Relaxed point defects in Y2MoO6 (C2/c)

Each is one defect in a periodic cell, named by the atoms that it adds and removes. Nearby atoms may have rearranged, and its site needn't be the most stable one. Unless it was free, the lattice is the bulk crystal's, which may come from another functional.

One interstitial As atom (AsMo8O48Y16, charge -1), loosely relaxed in r2SCAN:
73
Lattice="6.4942 5.5163 5.0859 -6.4942 5.5163 -5.0859 -3.3938 0 10.1535" pbc="T T T"
Y -4.374 4.253 -3.152
O -5.994 5.406 -2.198
O -3.326 6.032 -1.944
O -3.317 3.257 -1.276
Y -5.228 6.818 -0.637
O -1.268 8.069 -0.566
O -1.055 2.662 -0.391
O -1.5 5.281 0.062
Mo -2.711 3.995 0.275
O -6.808 5.76 0.356
O -4.204 4.941 0.596
Y -0.429 1.153 1.178
Y -0.457 7.093 1.32
O -4.234 7.828 1.264
O -2.498 3.17 1.866
As 0.576 4.101 1.905
Y -6.139 4.202 1.861
O -1.948 8.484 2.132
O -2.396 5.902 2.607
Mo -3.608 7.153 2.837
O -7.702 5.29 2.866
O 0.144 5.519 2.916
O -0.007 2.72 2.996
O -5.037 6.142 3.168
O 0.606 8.066 3.288
O 2.771 2.966 3.762
O -5.07 3.309 3.783
Y -1.219 9.865 3.783
Y -1.488 4.196 3.99
O 2.349 6.036 4.336
Y -6.975 6.753 4.384
O -3.268 7.997 4.407
O 5.112 5.365 4.617
O -2.869 2.649 4.701
Mo 0.854 6.955 4.698
O -3.199 5.208 5.197
O -0.518 5.911 5.249
Mo -4.445 3.933 5.405
O -8.568 5.628 5.413
O -0.808 8.496 5.526
O -0.253 3.161 5.731
Y 3.533 4.258 5.657
O -5.888 4.916 5.711
O -5.744 7.58 6.178
O 1.558 7.712 6.189
Y -2.065 1.248 6.319
Y -2.269 7.038 6.422
O 1.531 4.971 6.905
O -4.104 3.169 7.016
O 4.265 5.768 7.131
O -3.662 8.553 7.166
Mo 0.047 4.026 7.3
O -1.24 5.213 7.65
O -3.89 5.996 7.812
O -1.51 2.659 7.977
Y 2.688 6.882 8.14
Mo -5.322 7.18 8.111
O -1.115 7.948 8.312
O 0.801 3.296 8.779
Y -2.987 4.104 8.914
Y -2.985 9.805 8.877
O 0.725 6.145 9.391
O 3.53 5.432 9.652
Mo -0.746 7.082 9.848
O -1.998 5.853 10.205
Y 2.074 4.28 10.609
O -2.263 8.395 10.644
O -1.622 2.788 10.672
O 0.075 7.826 11.304
O 0.208 5.04 11.89
Mo -0.452 3.442 12.078
O 2.679 5.801 12.245
Y 1.084 6.877 13.25

One interstitial As atom (AsMo8O48Y16, charge +1), loosely relaxed in r2SCAN:
73
Lattice="6.4942 5.5163 5.0859 -6.4942 5.5163 -5.0859 -3.3938 0 10.1535" pbc="T T T"
Y -4.375 4.23 -3.104
O -5.972 5.27 -2.137
O -3.221 6.011 -1.871
O -3.375 3.139 -1.178
Y -5.181 6.758 -0.632
O -1.505 7.877 -0.617
O -1.043 2.51 -0.472
O -1.344 5.08 0.048
Mo -2.643 3.884 0.313
O -6.798 5.687 0.339
O -4.059 4.917 0.683
Y -0.417 1.164 1.289
Y -0.466 6.918 1.281
O -4.228 7.683 1.428
Y -6.088 4.196 1.803
O -2.294 3.011 1.853
O -1.901 8.37 2.14
Mo 1.797 3.889 2.227
O 0.506 5.1 2.454
O -2.159 5.839 2.586
O -7.604 5.32 2.92
Mo -3.416 7.069 2.914
O 0.239 2.558 2.984
O 0.694 7.846 3.139
O -4.64 3.564 3.339
O -4.867 6.102 3.496
O 2.547 3.18 3.752
Y -1.237 3.995 3.848
Y -1.312 9.84 3.799
O 2.385 5.935 4.421
O -3.179 8.054 4.412
Y -7.007 6.853 4.489
O -2.726 2.614 4.716
Mo 0.964 7.017 4.72
O 5.13 5.182 4.767
Mo -4.438 4.421 4.954
O -0.295 5.816 5.015
O -2.844 5.308 5.08
O -0.621 8.382 5.428
O -8.559 5.68 5.475
O -5.985 4.986 5.619
Y 3.506 4.143 5.729
As -4.679 2.19 5.837
O -0.157 3.054 5.787
O 1.681 7.734 6.218
Y -2.111 7.024 6.334
Y -1.994 1.122 6.363
O -5.899 7.781 6.42
O -4.13 3.56 6.847
O 1.557 4.914 6.989
O 4.279 5.673 7.225
O -3.588 8.439 7.205
Mo 0.075 3.967 7.336
O -1.202 5.188 7.551
O -3.883 5.929 7.667
Mo -5.195 7.075 7.943
O -1.551 2.603 8.009
Y 2.734 6.829 8.144
O -1.052 7.999 8.284
Y -3.036 3.997 8.817
O 0.704 3.316 8.916
Y -2.92 9.837 8.888
O 0.631 6.254 9.431
O 3.42 5.353 9.784
Mo -0.931 7.09 9.827
O -2.127 5.81 10.032
O -2.29 8.354 10.589
O -1.904 3.046 10.822
Y 1.868 4.213 10.801
O -0.062 7.698 11.465
O -0.157 4.9 11.99
O 2.641 5.663 12.44
Y 0.914 6.587 13.503

One interstitial As atom (AsMo8O48Y16, charge +3), loosely relaxed in r2SCAN:
73
Lattice="6.4942 5.5163 5.0859 -6.4942 5.5163 -5.0859 -3.3938 0 10.1535" pbc="T T T"
O -5.91 4.823 -2.083
O -3.23 6.097 -1.811
O -3.403 3.255 -1.22
O -1.432 7.944 -0.67
O -1.095 2.649 -0.558
Y -5.199 6.761 -0.57
O -1.371 5.155 0.041
Mo -2.682 3.974 0.289
O -6.84 5.68 0.367
O -4.09 4.98 0.743
O 0.872 8.644 0.762
Y -0.515 1.459 1.141
Y -0.394 6.802 1.317
O -3.954 7.772 1.354
As -0.245 9.85 1.466
O -2.276 3.103 1.823
Y -6.106 4.199 1.963
O -1.508 8.655 2.029
Mo 1.849 3.886 2.202
O 0.504 5.019 2.48
O -2.136 5.922 2.612
O -7.715 5.361 2.935
Mo -3.563 6.954 2.891
O 0.225 2.446 2.991
O -4.999 6.003 3.214
O 0.575 7.692 3.31
O 2.516 3.218 3.754
Y -1.198 3.992 3.823
O -5.098 3.172 3.873
Y -1.423 9.758 4.09
O -3.149 7.98 4.308
O 2.371 6.012 4.407
O 4.991 5.341 4.483
Y -6.986 6.854 4.47
O -2.743 2.65 4.637
Mo 0.923 6.962 4.856
O -3.015 5.205 5.031
O -0.384 5.763 5.121
Mo -4.278 3.961 5.299
Y 3.437 4.337 5.628
O -5.688 5.056 5.638
O -8.469 5.772 5.617
O -0.698 8.366 5.633
O -0.097 3.036 5.783
Y -2.128 1.234 6.344
O 1.683 7.818 6.292
Y -2.162 6.934 6.36
O -6.011 7.875 6.473
O -4.115 3.148 6.884
O 1.54 4.956 6.938
Y -7.317 4.346 7
O -3.64 8.433 7.131
O 4.298 5.772 7.209
Mo 0.081 3.97 7.317
O -1.211 5.197 7.612
O -3.921 5.896 7.649
Mo -5.177 7.133 7.934
O -1.52 2.656 8.014
Y 2.714 6.821 8.192
O -1.166 8.024 8.407
Y -3.03 9.891 8.735
O 0.829 3.197 8.782
Y -2.993 4.078 8.838
O 0.714 5.988 9.37
O 3.37 5.361 9.776
Mo -0.664 6.996 9.773
O -2.092 5.976 10.09
Y 1.78 4.245 10.745
O -1.971 3.085 10.78
O -0.118 7.802 11.275
O -0.207 4.989 11.927
O 2.567 5.745 12.244
Y 0.919 6.803 13.231

One interstitial As atom (AsMo8O48Y16, charge +5), loosely relaxed in r2SCAN:
73
Lattice="6.4942 5.5163 5.0859 -6.4942 5.5163 -5.0859 -3.3938 0 10.1535" pbc="T T T"
Y -4.359 4.232 -3.057
O -5.955 5.359 -2.135
O -3.242 5.999 -1.756
O -3.136 3.279 -1.139
O -1.409 7.851 -0.658
Y -5.214 6.829 -0.531
O -1.259 5.021 0.103
Mo -2.74 4.081 0.411
O -6.823 5.678 0.458
O -4.148 5.067 0.77
Y -0.368 6.928 1.366
O -4.211 7.921 1.373
Y -0.474 1.316 1.559
O -2.253 3.024 1.771
Y -6.207 4.18 1.979
O -1.842 8.369 2.144
Mo 1.847 4.002 2.318
O -2.197 5.826 2.525
O 0.585 5.235 2.623
Mo -3.479 7.071 2.801
O 0.24 2.688 3.118
O -7.983 5.224 3.128
O -4.969 6.07 3.136
O 0.796 7.952 3.31
O 2.643 3.184 3.753
Y -1.259 4.126 3.826
Y -1.265 9.817 3.836
O -5.16 3.184 3.911
O -3.305 7.956 4.343
O -2.752 2.681 4.534
O 2.467 6.076 4.518
Y -6.628 6.773 4.534
O 5.495 5.227 4.584
Mo 0.971 7.068 4.852
O -3.094 5.224 5.042
O -0.312 5.823 5.133
Mo -4.359 3.995 5.347
O -8.594 6.05 5.403
O -0.669 8.365 5.513
Y 3.696 4.183 5.678
O -5.842 4.977 5.776
O -0.263 3.022 5.887
Y -2.059 1.323 6.113
Y -2.144 6.922 6.29
O 1.7 7.92 6.281
O -5.959 7.765 6.426
O -3.968 3.207 6.874
O 1.63 5.069 6.883
O -3.647 8.373 7.053
Mo 0.225 4.079 7.244
O 4.293 5.673 7.218
O -1.258 5.016 7.555
O -3.926 5.867 7.681
Mo -5.253 7.016 7.929
Y 2.687 6.826 8.194
O -1.833 2.179 8.316
O -1.108 7.853 8.305
O 0.63 3.274 8.791
As -2.946 0.896 8.925
Y -2.952 4.106 8.908
Y -2.958 9.17 8.894
O 0.715 5.999 9.41
O -4.069 2.182 9.511
O 3.425 5.362 9.81
Mo -0.661 7.026 9.877
O -1.987 5.879 10.129
Y 1.828 4.22 10.71
O -2.263 8.384 10.745
O -1.93 3.238 10.934
O 0.046 7.769 11.383
O -0.054 4.979 12.049
O 2.706 6.018 12.452
Y 0.736 6.781 13.273

One interstitial As atom (AsMo8O48Y16, atomic moments summing to 0.9 μB), loosely relaxed in r2SCAN:
73
Lattice="6.4942 5.5163 5.0859 -6.4942 5.5163 -5.0859 -3.3938 0 10.1535" pbc="T T T"
Y -4.424 4.228 -3.166
O -5.975 5.444 -2.182
O -3.322 6.293 -1.992
O -3.303 3.319 -1.31
Y -5.297 6.908 -0.615
O -1.49 7.969 -0.623
O -1.06 2.633 -0.409
O -1.499 5.325 -0.049
Mo -2.719 4.052 0.242
O -6.831 5.784 0.367
O -4.197 5.024 0.534
Y -0.414 1.132 1.162
Y -0.519 7.106 1.326
O -4.29 7.864 1.322
O -2.522 3.255 1.839
As 0.5 4.108 1.783
Y -6.094 4.254 1.868
O -1.98 8.516 2.141
O -2.41 5.945 2.589
O 0.119 5.499 2.809
O -0.068 2.737 2.89
O -7.698 5.271 2.874
Mo -3.63 7.176 2.877
O -5.018 6.095 3.204
O 0.599 8.104 3.261
Y -1.22 9.9 3.782
O -5.096 3.305 3.851
O 2.423 3.338 3.87
Y -1.472 4.208 3.955
O 2.371 6.161 4.32
Y -6.944 6.717 4.414
O -3.236 7.964 4.469
O 5.113 5.322 4.63
O -2.842 2.644 4.678
Mo 0.882 7.052 4.711
O -3.149 5.194 5.209
O -0.449 5.93 5.188
Mo -4.401 3.926 5.424
O -8.55 5.584 5.398
O -0.744 8.51 5.517
O -0.231 3.158 5.678
Y 3.493 4.302 5.691
O -5.823 4.931 5.834
O 1.584 7.781 6.216
Y -2.113 1.223 6.327
O -5.771 7.701 6.26
Y -2.116 7.013 6.391
O 1.543 5.005 6.902
O -4.06 3.072 6.99
O 4.273 5.809 7.157
O -3.661 8.388 7.226
Mo 0.12 3.966 7.269
O -1.156 5.145 7.622
O -3.727 5.847 7.768
O -1.441 2.596 7.983
Mo -5.077 7.015 8.008
Y 2.685 6.88 8.165
O -1.086 7.916 8.314
O 0.889 3.23 8.751
Y -2.891 3.967 8.941
Y -2.97 9.8 8.873
O 0.735 6.107 9.439
O 3.494 5.396 9.674
Mo -0.738 7.044 9.855
O -1.997 5.824 10.164
Y 2.029 4.235 10.643
O -2.36 8.386 10.612
O -1.628 2.718 10.717
O -0.015 7.797 11.346
O 0.159 4.982 11.933
Mo -0.569 3.422 12.233
O 2.656 5.709 12.263
Y 1.056 6.847 13.263

One interstitial As atom (AsMo8O48Y16, charge +2, atomic moments summing to 0.9 μB), loosely relaxed in r2SCAN:
73
Lattice="6.4942 5.5163 5.0859 -6.4942 5.5163 -5.0859 -3.3938 0 10.1535" pbc="T T T"
Y -4.359 4.249 -3.097
O -5.953 5.296 -2.146
O -3.207 6.038 -1.788
O -3.451 3.193 -1.155
Y -5.138 6.76 -0.641
O -1.41 7.896 -0.614
O -1.105 2.545 -0.506
O -1.338 5.102 0.036
Mo -2.628 3.913 0.329
O -6.663 5.618 0.381
O -4.024 4.921 0.786
Y -0.438 1.197 1.274
Y -0.417 6.884 1.304
O -4.214 7.678 1.402
O -2.265 3.011 1.844
Y -6.037 4.184 1.94
Mo 1.827 3.863 2.185
O -1.912 8.343 2.15
O 0.564 5.093 2.456
O -2.118 5.825 2.609
O 0.335 2.559 2.939
O -7.704 5.304 2.913
Mo -3.369 7.077 2.854
O 0.655 7.846 3.206
Y 4.098 6.689 3.39
O -4.834 6.021 3.476
O 2.628 3.172 3.723
O -4.948 3.399 3.822
Y -1.166 3.983 3.824
Y -1.235 9.815 3.808
O -3.204 7.984 4.423
O -2.398 2.405 4.505
Y -7.086 6.87 4.49
O 5.11 5.212 4.603
O 2.337 5.966 4.552
Mo 0.917 7.072 4.824
Mo -4.496 4.707 5.055
O -2.8 5.263 5.116
O -0.309 5.838 5.074
O -8.631 5.665 5.459
O -0.6 8.402 5.496
Y 3.526 4.15 5.69
As -4.579 1.906 5.794
O -0.107 3.046 5.793
O -6.068 5.182 5.778
Y -1.796 1.187 6.262
Y -2.134 7.068 6.342
O 1.66 7.763 6.356
O -5.979 7.86 6.462
O -4.165 3.406 6.634
O 1.564 4.898 7.027
O 4.318 5.621 7.19
O -3.622 8.576 7.186
Mo 0.072 3.979 7.334
O -1.248 5.171 7.518
O -3.959 5.96 7.544
O -1.58 2.611 7.973
Mo -5.245 7.13 7.952
Y 2.819 6.813 8.188
O -1.079 7.939 8.27
Y -3.092 3.999 8.718
O 0.698 3.23 8.878
Y -2.917 9.755 8.977
O 0.512 5.996 9.437
O 3.483 5.259 9.825
Mo -0.919 7.007 9.782
O -2.202 5.815 9.989
O -2.213 8.327 10.646
O -1.92 3.072 10.746
Y 1.815 4.157 10.668
O 0.094 7.66 11.354
O -0.159 4.938 12.001
O 2.411 6.252 12.138

One interstitial As atom (AsMo8O48Y16, charge +4, atomic moments summing to 0.9 μB), loosely relaxed in r2SCAN:
73
Lattice="6.4942 5.5163 5.0859 -6.4942 5.5163 -5.0859 -3.3938 0 10.1535" pbc="T T T"
Y -4.039 4.291 -3.122
O -5.981 4.947 -2.146
O -3.262 6.046 -1.838
O -3.406 3.246 -1.206
O -1.428 7.834 -0.743
O -1.099 2.616 -0.559
Y -5.211 6.761 -0.566
O -1.363 5.141 0.034
Mo -2.694 3.99 0.292
O -6.833 5.678 0.372
O 0.755 8.781 0.658
O -4.086 5.009 0.756
Y -0.46 1.651 1.238
Y -0.403 6.876 1.279
As -0.352 10.036 1.313
O -3.992 7.747 1.381
O -2.258 3.147 1.84
O -1.527 8.784 1.891
Y -6.084 4.198 1.956
Mo 1.856 3.938 2.237
O 0.533 5.094 2.494
O -2.108 5.969 2.598
O -7.686 5.35 2.929
Mo -3.584 6.923 2.909
O 0.242 2.556 3.06
O -5.007 5.951 3.257
O 0.609 7.751 3.274
O 2.529 3.24 3.78
O -5.123 3.119 3.916
Y -1.218 4.054 3.853
Y -1.38 9.76 4.051
O -3.123 7.988 4.268
O 2.441 6.044 4.428
Y -7.023 6.829 4.484
O -2.732 2.662 4.645
O 5.158 5.083 4.689
Mo 0.954 7.018 4.831
O -3.041 5.209 5.014
O -0.317 5.79 5.116
Mo -4.311 3.954 5.315
O -8.602 5.793 5.609
O -0.649 8.355 5.595
Y 3.294 4.288 5.67
O -5.76 5.003 5.67
O -0.092 3.053 5.81
Y -2.131 1.219 6.345
Y -2.126 6.906 6.335
O 1.731 7.838 6.281
O -6.035 7.859 6.463
O -4.137 3.101 6.872
O 1.546 4.951 7.009
O -3.619 8.366 7.058
O 4.378 5.799 7.173
Mo 0.077 3.944 7.357
O -1.204 5.189 7.628
O -3.917 5.827 7.581
Mo -5.193 7.049 7.879
O -1.53 2.648 8.028
Y 2.753 6.824 8.205
O -1.141 8.007 8.385
Y -2.928 9.755 8.635
O 0.824 3.14 8.807
Y -3.001 4.079 8.829
O 0.734 5.959 9.399
O 3.395 5.353 9.777
Mo -0.642 6.981 9.768
O -2.098 6.004 10.082
Y 1.792 4.214 10.73
O -1.992 3.132 10.819
O -0.203 7.759 11.318
O -0.166 4.995 11.955
O 2.561 5.688 12.305
Y 0.953 6.752 13.28
